Relaxed surfaces of CaSnO3 (R-3)

Miller indices refer to the conventional cell with roughly a = 5.5 Å, c = 15.3 Å. A slab's termination, or an adsorbate's site, needn't be the most stable one. Unless it was free, the lattice is the bulk crystal's, which may come from another functional.

A (01-12) slab (10 Ca, 30 O and 10 Sn atoms), relaxed in r2SCAN with the first 20 atoms held:
50
Lattice="5.5023 0 0 0 6.0086 0 0 0 33.8562" pbc="T T F"
O 1.123 0.542 12.968
Sn 0 4.973 13.656
Ca 2.751 2.187 13.793
O 3.713 5.94 13.949
O 4.835 3.037 14.212
O 0.667 4.912 15.599
O 1.79 2.009 15.863
Ca 2.751 5.761 16.019
Sn 0 2.976 16.155
O 4.38 1.398 16.843
O 3.874 4.031 17.013
Sn 2.751 2.453 17.701
Ca 0 5.677 17.838
O 0.962 3.421 17.994
O 2.084 0.517 18.257
O 3.418 2.393 19.644
O 4.541 5.498 19.907
Ca 0 3.242 20.063
Sn 2.751 0.456 20.2
O 1.629 4.887 20.888
O 0.62 3.826 7.561
O 1.668 0.94 7.835
Ca 2.598 4.809 7.844
Sn 0.037 2.064 8.213
O 4.337 0.457 8.62
O 3.792 3.069 8.879
Sn 2.723 1.453 9.582
Ca 5.452 4.753 9.707
O 0.943 2.407 10.02
O 2.102 5.5 10.149
O 3.433 1.39 11.514
O 4.545 4.524 11.815
Ca 5.48 2.276 12.026
Sn 2.748 5.483 12.103
O 1.635 3.916 12.824
O 1.116 1.513 21.032
Ca 2.773 3.153 21.83
Sn 0.003 5.954 21.753
O 3.708 0.905 22.042
O 4.82 4.039 22.342
O 0.649 5.937 23.707
O 1.808 3.022 23.836
Ca 2.801 0.677 24.149
Sn 0.028 3.976 24.274
O 4.461 2.36 24.977
O 3.917 4.972 25.236
Sn 2.714 3.365 25.643
Ca 0.153 0.62 26.012
O 1.083 4.489 26.021
O 2.131 1.603 26.295
